Relaxed crystal structures

In3AlO6 (R-3), relaxed in r2SCAN+rVV10:
{"group": "R-3", "cell": {"a": 8.83, "c": 10.429}, "sites": [["In", "18f", 0.0423, 0.267, 0.2064], ["Al", "3a", 0, 0, 0], ["Al", "3b", 0, 0, 0.5], ["O", "18f", 0.024, 0.1974, 0.4029], ["O", "18f", 0.0265, 0.183, 0.888]]}

Tl3InO6 (R-3), relaxed in r2SCAN+rVV10:
{"group": "R-3", "cell": {"a": 9.384, "c": 11.278}, "sites": [["Tl", "18f", 0.0407, 0.2661, 0.2112], ["In", "3a", 0, 0, 0], ["In", "3b", 0, 0, 0.5], ["O", "18f", 0.0256, 0.1866, 0.877], ["O", "18f", 0.0241, 0.2108, 0.4034]]}

La3ScO6 (R-3), relaxed in r2SCAN+rVV10:
{"group": "R-3", "cell": {"a": 9.986, "c": 11.369}, "sites": [["La", "18f", 0.0407, 0.267, 0.2041], ["Sc", "3a", 0, 0, 0], ["Sc", "3b", 0, 0, 0.5], ["O", "18f", 0.0272, 0.1817, 0.8867], ["O", "18f", 0.0304, 0.2022, 0.4054]]}

Lu3AlO6 (R-3), relaxed in r2SCAN+rVV10:
{"group": "R-3", "cell": {"a": 9.065, "c": 10.414}, "sites": [["Lu", "18f", 0.042, 0.2683, 0.2029], ["Al", "3a", 0, 0, 0], ["Al", "3b", 0, 0, 0.5], ["O", "18f", 0.0274, 0.1817, 0.8895], ["O", "18f", 0.0269, 0.1966, 0.4027]]}

Ga3AlO6 (R-3), relaxed in r2SCAN+rVV10:
{"group": "R-3", "cell": {"a": 8.24, "c": 9.779}, "sites": [["Ga", "18f", 0.0425, 0.2666, 0.2082], ["Al", "3a", 0, 0, 0], ["Al", "3b", 0, 0, 0.5], ["O", "18f", 0.0213, 0.1867, 0.8792], ["O", "18f", 0.0206, 0.2045, 0.3982]]}
